Relaxed structures: F-43m CuI(110) on Cmcm CaPtO3(110)

3 cells of CuI(110) on 2 of CaPtO3(110), with [1-1-2] along [001]; the film is strained by +0.4% and −0.3% in the plane and +0.1% along its normal. The learned potential PET-MAD placed the film on the substrate, for up to three pairs of terminations. DFT then relaxed up to 6 Å on each side of the interface, with the rest of the substrate held and the rest of the film rigid, and the same atoms of each slab alone.

The interface (32 Ca, 27 Cu, 27 I, 96 O and 32 Pt atoms), relaxed in r2SCAN+rVV10:
214
Lattice="0 7.3569 0 -10.3379 0 0 0 0 56" pbc="T T F"
O -7.044 3.848 6.888
O -1.875 3.848 6.888
O -7.042 7.208 6.887
O -1.873 7.208 6.887
Ca -5.908 1.849 7.31
Ca -0.739 1.849 7.31
O -9.153 5.524 7.604
O -3.984 5.524 7.604
Pt -8.517 3.723 8.065
Pt -3.348 3.723 8.065
Pt -8.515 7.325 8.063
Pt -3.346 7.325 8.063
Ca -6.093 5.526 8.333
Ca -0.924 5.526 8.333
O -7.856 1.846 8.361
O -2.688 1.846 8.361
O -5.223 0.323 9.106
O -0.054 0.323 9.106
O -5.221 3.361 9.105
O -0.052 3.361 9.105
O -8.089 3.976 9.986
O -2.92 3.976 9.986
O -8.092 7.058 9.985
O -2.923 7.058 9.985
Ca -6.867 1.84 10.348
Ca -1.698 1.84 10.348
O -5.356 5.518 10.659
O -0.187 5.518 10.659
Pt -9.776 3.679 11.021
Pt -4.607 3.679 11.021
Pt -9.777 7.355 11.021
Pt -4.607 7.355 11.021
O -9.006 1.838 11.297
O -3.837 1.838 11.297
Ca -7.371 5.518 11.717
Ca -2.202 5.518 11.717
O -6.296 0.347 12.137
O -1.127 0.347 12.137
O -6.296 3.331 12.137
O -1.127 3.331 12.137
O -9.044 4.026 12.909
O -3.875 4.026 12.909
O -9.044 7.009 12.909
O -3.875 7.009 12.909
Ca -7.898 1.839 13.275
Ca -2.729 1.839 13.275
O -6.342 5.518 13.771
O -1.173 5.518 13.771
Pt -5.563 0 14.02
Pt -0.394 0 14.02
Pt -5.563 3.679 14.02
Pt -0.394 3.679 14.02
O -9.953 1.839 14.268
O -4.784 1.839 14.268
Ca -8.398 5.518 14.764
Ca -3.228 5.518 14.764
O -7.251 0.347 15.13
O -2.082 0.347 15.13
O -7.251 3.331 15.13
O -2.082 3.331 15.13
O -9.999 4.026 15.903
O -4.83 4.026 15.903
O -9.999 7.009 15.903
O -4.83 7.009 15.903
Ca -8.853 1.839 16.268
Ca -3.684 1.839 16.268
O -7.297 5.518 16.765
O -2.128 5.518 16.765
Pt -6.518 0 17.013
Pt -1.349 0 17.013
Pt -6.518 3.679 17.013
Pt -1.349 3.679 17.013
O -5.739 1.839 17.262
O -0.57 1.839 17.262
Ca -9.352 5.518 17.758
Ca -4.184 5.518 17.758
O -8.206 0.347 18.123
O -3.037 0.347 18.123
O -8.206 3.331 18.123
O -3.037 3.331 18.123
O -5.785 4.026 18.896
O -0.616 4.026 18.896
O -5.785 7.009 18.896
O -0.616 7.009 18.896
Ca -9.808 1.839 19.262
Ca -4.639 1.839 19.262
O -8.252 5.518 19.758
O -3.083 5.518 19.758
Pt -7.473 0 20.006
Pt -2.304 0 20.006
Pt -7.473 3.679 20.006
Pt -2.304 3.679 20.006
O -6.694 1.839 20.255
O -1.525 1.839 20.255
Ca -10.307 5.518 20.751
Ca -5.138 5.518 20.751
O -9.161 0.347 21.117
O -3.992 0.347 21.117
O -9.161 3.331 21.117
O -3.992 3.331 21.117
O -6.74 4.026 21.889
O -1.571 4.026 21.889
O -6.74 7.009 21.889
O -1.571 7.009 21.889
Ca -5.594 1.839 22.255
Ca -0.425 1.839 22.255
O -9.207 5.518 22.751
O -4.038 5.518 22.751
Pt -8.428 0 23
Pt -3.259 0 23
Pt -8.428 3.679 23
Pt -3.259 3.679 23
O -7.649 1.839 23.248
O -2.48 1.839 23.248
Ca -6.093 5.518 23.745
Ca -0.925 5.518 23.745
O -10.116 0.347 24.11
O -4.947 0.347 24.11
O -10.116 3.331 24.11
O -4.947 3.331 24.11
O -7.678 4.02 24.87
O -2.564 4.019 24.901
O -7.679 7.006 24.866
O -2.535 7.017 24.878
Ca -6.567 1.835 25.253
Ca -1.435 1.835 25.275
O -10.156 5.517 25.71
O -5.004 5.507 25.745
Pt -9.37 3.689 25.957
Pt -4.241 3.667 26.039
Pt -9.377 7.348 25.957
Pt -4.219 7.349 26.005
O -8.618 1.838 26.228
O -3.462 1.835 26.344
Ca -7.084 5.507 26.703
Ca -1.922 5.54 26.676
O -5.891 0.313 27.044
O -0.728 0.32 26.969
O -0.699 3.381 27.004
O -5.891 3.284 27.18
O -8.657 4.015 27.828
O -8.666 7.005 27.839
O -3.495 7.011 27.884
O -3.55 4.028 27.951
Ca -7.704 1.839 28.307
Ca -2.567 1.847 28.5
O -0.808 5.506 28.617
O -6.012 5.522 28.69
Pt -0.12 3.636 28.905
Pt -0.073 7.352 28.908
Pt -5.253 0.005 29.02
Pt -5.281 3.71 29.11
O -9.746 1.839 29.376
O -4.579 1.829 29.621
Ca -8.016 5.46 29.688
Ca -2.74 5.528 29.695
O -6.918 0.26 29.961
O -1.708 0.256 29.99
O -7.051 3.306 30.041
O -1.652 3.457 29.99
Cu -7.24 1.753 31.165
Cu -0.426 0.59 31.27
Cu -4.542 1.796 31.556
I -4.878 4.629 31.749
I -8.676 7.282 32.389
I -1.977 2.046 32.599
I -5.247 0.98 34.013
I -8.607 3.63 34.08
I -1.698 5.867 34.124
Cu -4.211 5.995 34.306
Cu -7.777 1.268 34.437
Cu -0.818 3.475 34.369
Cu -4.359 2.179 36.198
Cu -0.926 7.097 36.231
Cu -7.816 4.702 36.271
I -5.203 4.66 36.254
I -1.774 2.184 36.408
I -8.662 7.158 36.358
Cu -7.78 1.022 38.408
I -5.191 1.02 38.407
I -8.637 3.472 38.407
Cu -0.888 3.474 38.408
Cu -4.334 5.927 38.408
I -1.746 5.925 38.407
Cu -4.334 2.248 40.525
I -1.746 2.246 40.524
Cu -7.78 4.7 40.525
I -5.191 4.699 40.524
I -8.637 7.151 40.524
Cu -0.888 7.153 40.525
Cu -7.78 1.022 42.642
I -5.191 1.02 42.642
I -8.637 3.472 42.642
Cu -0.888 3.474 42.642
Cu -4.334 5.927 42.642
I -1.746 5.925 42.642
I -1.774 2.204 44.712
I -5.22 4.657 44.712
I -8.666 7.109 44.712
Cu -4.359 2.213 44.838
Cu -7.805 4.665 44.838
Cu -0.913 7.118 44.838
I -5.276 0.9 46.835
I -8.722 3.353 46.835
I -1.83 5.805 46.835
Cu -7.942 0.799 46.968
Cu -1.05 3.251 46.968
Cu -4.496 5.704 46.968
Cu -0.488 0.326 47.949
Cu -3.934 2.779 47.949
Cu -7.38 5.231 47.949
I -1.771 2.174 49.145
I -5.217 4.626 49.145
I -8.663 7.079 49.145

The strained slab of F-43m CuI(110) alone (27 Cu and 27 I atoms), relaxed in r2SCAN+rVV10:
54
Lattice="0 7.3569 0 -10.3379 0 0 0 0 30.24" pbc="T T F"
I -5.114 4.392 6.529
I -8.587 6.894 6.531
I -1.698 1.953 6.563
Cu -7.248 5.043 7.713
Cu -0.323 0.178 7.863
Cu -3.779 2.626 7.878
Cu -4.718 5.724 8.644
Cu -8.167 0.849 8.66
Cu -1.266 3.286 8.67
I -5.429 0.863 8.783
I -8.853 3.353 8.79
I -1.971 5.78 8.783
Cu -4.367 2.167 10.693
Cu -7.817 4.617 10.744
Cu -0.919 7.072 10.701
I -1.804 2.147 10.939
I -5.251 4.603 10.927
I -8.697 7.059 10.928
Cu -7.796 0.998 12.974
I -5.207 0.996 12.973
I -8.653 3.448 12.973
Cu -0.904 3.45 12.974
Cu -4.35 5.903 12.974
I -1.762 5.901 12.973
Cu -4.35 2.224 15.091
I -1.762 2.222 15.091
Cu -7.796 4.676 15.091
I -5.207 4.675 15.091
I -8.653 7.127 15.091
Cu -0.904 7.129 15.091
Cu -7.796 0.998 17.208
I -5.207 0.996 17.208
I -8.653 3.448 17.208
Cu -0.904 3.45 17.208
Cu -4.35 5.903 17.208
I -1.762 5.901 17.208
I -1.79 2.18 19.279
I -5.236 4.633 19.279
I -8.682 7.085 19.279
Cu -4.375 2.189 19.404
Cu -7.821 4.641 19.404
Cu -0.929 7.094 19.404
I -5.292 0.876 21.401
I -8.738 3.329 21.401
I -1.846 5.781 21.401
Cu -7.958 0.775 21.534
Cu -1.066 3.227 21.534
Cu -4.512 5.679 21.534
Cu -0.504 0.302 22.516
Cu -3.95 2.755 22.516
Cu -7.396 5.207 22.516
I -1.787 2.15 23.711
I -5.233 4.602 23.711
I -8.679 7.054 23.711

The interface (32 Ca, 27 Cu, 27 I, 96 O and 32 Pt atoms), relaxed in r2SCAN+rVV10:
214
Lattice="0 7.3569 0 -10.3379 0 0 0 0 56" pbc="T T F"
O -9.605 0.928 6.732
O -4.436 0.928 6.732
O -7.191 4.321 7.289
O -2.022 4.321 7.289
Ca -6.016 2.398 7.401
Ca -0.847 2.398 7.401
O -9.485 5.71 7.987
O -4.316 5.71 7.987
Pt -8.913 0.264 8.352
Pt -3.744 0.264 8.352
Pt -8.693 3.95 8.417
Pt -3.524 3.95 8.417
O -7.96 2.01 8.525
O -2.792 2.01 8.525
Ca -6.332 5.598 9.007
Ca -1.163 5.598 9.007
O -5.327 3.416 9.48
O -0.158 3.416 9.48
O -5.32 0.347 9.558
O -0.151 0.347 9.558
O -8.115 3.99 10.321
O -2.946 3.99 10.321
O -8.075 7.033 10.251
O -2.906 7.033 10.251
Ca -6.946 1.832 10.589
Ca -1.777 1.832 10.589
O -5.365 5.515 11.118
O -0.196 5.515 11.118
Pt -9.793 3.674 11.389
Pt -4.623 3.674 11.389
Pt -9.754 7.351 11.399
Pt -4.585 7.351 11.399
O -8.997 1.837 11.626
O -3.828 1.837 11.626
Ca -7.418 5.553 12.099
Ca -2.249 5.553 12.099
O -6.296 0.347 12.492
O -1.127 0.347 12.492
O -6.296 3.331 12.492
O -1.127 3.331 12.492
O -9.044 4.026 13.265
O -3.875 4.026 13.265
O -9.044 7.009 13.265
O -3.875 7.009 13.265
Ca -7.898 1.839 13.63
Ca -2.729 1.839 13.63
O -6.342 5.518 14.127
O -1.173 5.518 14.127
Pt -5.563 0 14.375
Pt -0.394 0 14.375
Pt -5.563 3.679 14.375
Pt -0.394 3.679 14.375
O -9.953 1.839 14.624
O -4.784 1.839 14.624
Ca -8.398 5.518 15.12
Ca -3.228 5.518 15.12
O -7.251 0.347 15.485
O -2.082 0.347 15.485
O -7.251 3.331 15.485
O -2.082 3.331 15.485
O -9.999 4.026 16.258
O -4.83 4.026 16.258
O -9.999 7.009 16.258
O -4.83 7.009 16.258
Ca -8.853 1.839 16.624
Ca -3.684 1.839 16.624
O -7.297 5.518 17.12
O -2.128 5.518 17.12
Pt -6.518 0 17.368
Pt -1.349 0 17.368
Pt -6.518 3.679 17.368
Pt -1.349 3.679 17.368
O -5.739 1.839 17.617
O -0.57 1.839 17.617
Ca -9.352 5.518 18.113
Ca -4.184 5.518 18.113
O -8.206 0.347 18.479
O -3.037 0.347 18.479
O -8.206 3.331 18.479
O -3.037 3.331 18.479
O -5.785 4.026 19.251
O -0.616 4.026 19.251
O -5.785 7.009 19.251
O -0.616 7.009 19.251
Ca -9.808 1.839 19.617
Ca -4.639 1.839 19.617
O -8.252 5.518 20.113
O -3.083 5.518 20.113
Pt -7.473 0 20.362
Pt -2.304 0 20.362
Pt -7.473 3.679 20.362
Pt -2.304 3.679 20.362
O -6.694 1.839 20.61
O -1.525 1.839 20.61
Ca -10.307 5.518 21.107
Ca -5.138 5.518 21.107
O -9.161 0.347 21.472
O -3.992 0.347 21.472
O -9.161 3.331 21.472
O -3.992 3.331 21.472
O -6.74 4.026 22.245
O -1.571 4.026 22.245
O -6.74 7.009 22.245
O -1.571 7.009 22.245
Ca -5.594 1.839 22.61
Ca -0.425 1.839 22.61
O -9.207 5.518 23.107
O -4.038 5.518 23.107
Pt -8.428 0 23.355
Pt -3.259 0 23.355
Pt -8.428 3.679 23.355
Pt -3.259 3.679 23.355
O -7.649 1.839 23.604
O -2.48 1.839 23.604
Ca -6.093 5.518 24.1
Ca -0.925 5.518 24.1
O -10.116 0.347 24.466
O -4.947 0.347 24.466
O -10.116 3.331 24.466
O -4.947 3.331 24.466
O -7.702 4.031 25.241
O -2.51 4.016 25.228
O -7.681 7.014 25.224
O -2.55 7 25.233
Ca -6.561 1.828 25.613
Ca -1.388 1.811 25.605
O -10.153 5.51 26.097
O -4.987 5.532 26.087
Pt -4.201 3.691 26.317
Pt -9.371 7.352 26.329
Pt -4.233 0.012 26.352
Pt -9.376 3.672 26.353
O -8.604 1.838 26.61
O -3.448 1.847 26.587
Ca -1.865 5.508 27.076
Ca -7.002 5.566 27.128
O -0.734 0.312 27.409
O -5.877 3.424 27.376
O -5.904 0.418 27.502
O -0.699 3.293 27.456
O -8.64 3.99 28.249
O -3.454 3.983 28.158
O -8.578 7.01 28.151
O -3.501 6.979 28.201
Ca -2.392 1.725 28.6
Ca -7.607 1.825 28.669
O -0.792 5.368 29.109
O -5.934 5.524 29.185
Pt -5.209 3.576 29.29
Pt -10.328 7.162 29.302
Pt -5.077 0.01 29.441
Pt 0.001 3.504 29.381
O -9.606 1.657 29.727
O -4.373 1.86 29.701
Ca -2.793 5.106 30.018
Ca -7.935 5.248 30.156
O -1.721 3.037 30.279
O -6.783 3.263 30.321
O -3.967 6.763 30.947
O -9.563 6.641 31.013
I -6.549 0.57 31.798
Cu -9.384 0.932 31.89
Cu -1.82 2.339 31.996
I -9.494 3.423 32.19
Cu -4.78 5.909 32.427
I -2.343 5.115 32.987
Cu -5.318 1.691 33.822
I -6.017 4.329 34.091
I -2.716 1.641 34.206
Cu -8.587 4.607 34.338
I -9.427 7.032 34.366
Cu -1.586 6.782 34.742
Cu -1.833 3.036 36.243
I -6.017 0.743 36.259
I -9.556 3.244 36.326
Cu -5.324 5.578 36.274
Cu -8.589 0.841 36.498
I -2.735 5.468 36.614
Cu -5.229 1.95 38.488
I -2.641 1.948 38.488
Cu -8.675 4.402 38.488
I -6.086 4.4 38.488
I -9.533 6.853 38.488
Cu -1.783 6.855 38.488
Cu -8.675 0.724 40.606
I -6.086 0.722 40.605
I -9.533 3.174 40.605
Cu -1.783 3.176 40.606
Cu -5.229 5.628 40.606
I -2.641 5.626 40.605
Cu -5.229 1.95 42.723
I -2.641 1.948 42.722
Cu -8.675 4.402 42.723
I -6.086 4.4 42.722
I -9.533 6.853 42.722
Cu -1.783 6.855 42.723
I -6.115 0.68 44.793
I -9.561 3.132 44.793
I -2.669 5.585 44.793
Cu -8.7 0.689 44.919
Cu -1.808 3.141 44.919
Cu -5.254 5.593 44.919
I -2.725 1.828 46.916
I -6.171 4.28 46.916
I -9.617 6.733 46.916
Cu -5.391 1.727 47.049
Cu -8.837 4.179 47.049
Cu -1.945 6.631 47.049
Cu -8.275 1.254 48.03
Cu -1.383 3.707 48.03
Cu -4.829 6.159 48.03
I -6.112 0.65 49.226
I -9.558 3.102 49.226
I -2.666 5.554 49.226
